Relaxed structures from a DFT study of CH3C(C)C adsorbed on Ni(111)

They can include metastable forms and reference structures, such as a clean host or a free molecule. Learned potentials proposed many of the starting structures, and made any amorphous part.

A slab (C4H3Ni64, net moment 37.4 μB), relaxed in rev-vdW-DF2 with the first 32 atoms held:
71
Lattice="9.8909 0 0 -4.9455 8.5658 0 0 0 22.5" pbc="T T F"
Ni 0 0 6
Ni 2.473 0 6
Ni 4.946 0 6
Ni 7.418 0 6
Ni -1.236 2.141 6
Ni 1.236 2.141 6
Ni 3.709 2.141 6
Ni 6.182 2.141 6
Ni -2.473 4.283 6
Ni 0 4.283 6
Ni 2.473 4.283 6
Ni 4.946 4.283 6
Ni -3.709 6.424 6
Ni -1.236 6.424 6
Ni 1.236 6.424 6
Ni 3.709 6.424 6
Ni 0 1.428 8.019
Ni 2.473 1.428 8.019
Ni 4.946 1.428 8.019
Ni 7.418 1.428 8.019
Ni -1.236 3.569 8.019
Ni 1.236 3.569 8.019
Ni 3.709 3.569 8.019
Ni 6.182 3.569 8.019
Ni -2.473 5.71 8.019
Ni 0 5.71 8.019
Ni 2.473 5.71 8.019
Ni 4.946 5.71 8.019
Ni -3.709 7.852 8.019
Ni -1.236 7.852 8.019
Ni 1.236 7.852 8.019
Ni 3.709 7.852 8.019
Ni 1.247 0.713 10.027
Ni 3.718 0.697 10.018
Ni 6.182 0.707 10.037
Ni 8.657 0.712 10.032
Ni -0.004 2.861 10.023
Ni 2.467 2.862 10.02
Ni 4.952 2.852 10.025
Ni 7.415 2.853 10.031
Ni -1.224 4.999 10.028
Ni 3.708 4.988 10.037
Ni 6.183 4.984 10.032
Ni -2.466 7.123 10.023
Ni 2.475 7.133 10.034
Ni 4.951 7.129 10.032
Ni 1.256 4.992 10.065
Ni 0.012 7.149 10.062
Ni -1.233 2.142 12.029
Ni 1.173 2.132 12.008
Ni 3.6 2.068 11.998
Ni -2.457 4.282 12.017
Ni 0.009 4.284 12.034
Ni -3.696 6.411 12.029
Ni -1.224 6.422 12.036
Ni 1.245 6.42 12.046
Ni 3.719 6.451 12.032
Ni -2.506 8.505 12.008
Ni 2.512 8.546 12.033
Ni -4.94 8.559 12.029
Ni 6.23 2.132 12.092
Ni 4.967 4.314 12.093
Ni 2.484 4.298 12.197
Ni 0.03 8.553 12.193
C 4.959 1.512 13.265
C 3.803 3.516 13.266
C 4.051 2.321 14.024
H 3.243 0.805 15.311
C 3.317 1.9 15.258
H 2.311 2.342 15.279
H 3.864 2.252 16.148

A slab (C4H3Ni64, net moment 37.5 μB), relaxed in rev-vdW-DF2 with the first 32 atoms held:
71
Lattice="9.8909 0 0 -4.9455 8.5658 0 0 0 22.5" pbc="T T F"
Ni 0 0 6
Ni 2.473 0 6
Ni 4.946 0 6
Ni 7.418 0 6
Ni -1.236 2.141 6
Ni 1.236 2.141 6
Ni 3.709 2.141 6
Ni 6.182 2.141 6
Ni -2.473 4.283 6
Ni 0 4.283 6
Ni 2.473 4.283 6
Ni 4.946 4.283 6
Ni -3.709 6.424 6
Ni -1.236 6.424 6
Ni 1.236 6.424 6
Ni 3.709 6.424 6
Ni 0 1.428 8.019
Ni 2.473 1.428 8.019
Ni 4.946 1.428 8.019
Ni 7.418 1.428 8.019
Ni -1.236 3.569 8.019
Ni 1.236 3.569 8.019
Ni 3.709 3.569 8.019
Ni 6.182 3.569 8.019
Ni -2.473 5.71 8.019
Ni 0 5.71 8.019
Ni 2.473 5.71 8.019
Ni 4.946 5.71 8.019
Ni -3.709 7.852 8.019
Ni -1.236 7.852 8.019
Ni 1.236 7.852 8.019
Ni 3.709 7.852 8.019
Ni 1.234 0.711 10.02
Ni 3.697 0.721 10.002
Ni 6.19 0.713 10.015
Ni 8.656 0.712 10.024
Ni -0.004 2.858 10.027
Ni 2.474 2.859 10.02
Ni 1.239 4.996 10.024
Ni 3.718 4.99 10.033
Ni 6.192 4.991 10.034
Ni 0.005 7.131 10.016
Ni 4.956 7.134 10.033
Ni 4.968 2.84 10.058
Ni 7.416 2.849 10.055
Ni -1.232 5.002 10.056
Ni -2.448 7.127 10.058
Ni 2.476 7.136 10.053
Ni 2.415 0.011 12.012
Ni 4.843 0.06 11.986
Ni -1.2 2.144 12.027
Ni 1.24 2.139 12.021
Ni 3.671 2.187 12.012
Ni 0.016 4.25 12.027
Ni -2.462 4.277 12.046
Ni 2.488 4.281 12.027
Ni 4.967 4.274 12.039
Ni -3.69 6.41 12.039
Ni 3.748 6.402 12.031
Ni -4.936 8.553 12.027
Ni 1.278 6.387 12.089
Ni 2.526 8.549 12.089
Ni 6.209 2.141 12.198
Ni -1.222 6.401 12.199
C 6.199 0.607 13.258
C 0.102 7.178 13.258
C 0.349 8.365 14.023
C 4.565 0.22 15.258
H 4.467 1.314 15.297
H -1.376 8.322 15.295
H 0.185 8.459 16.146
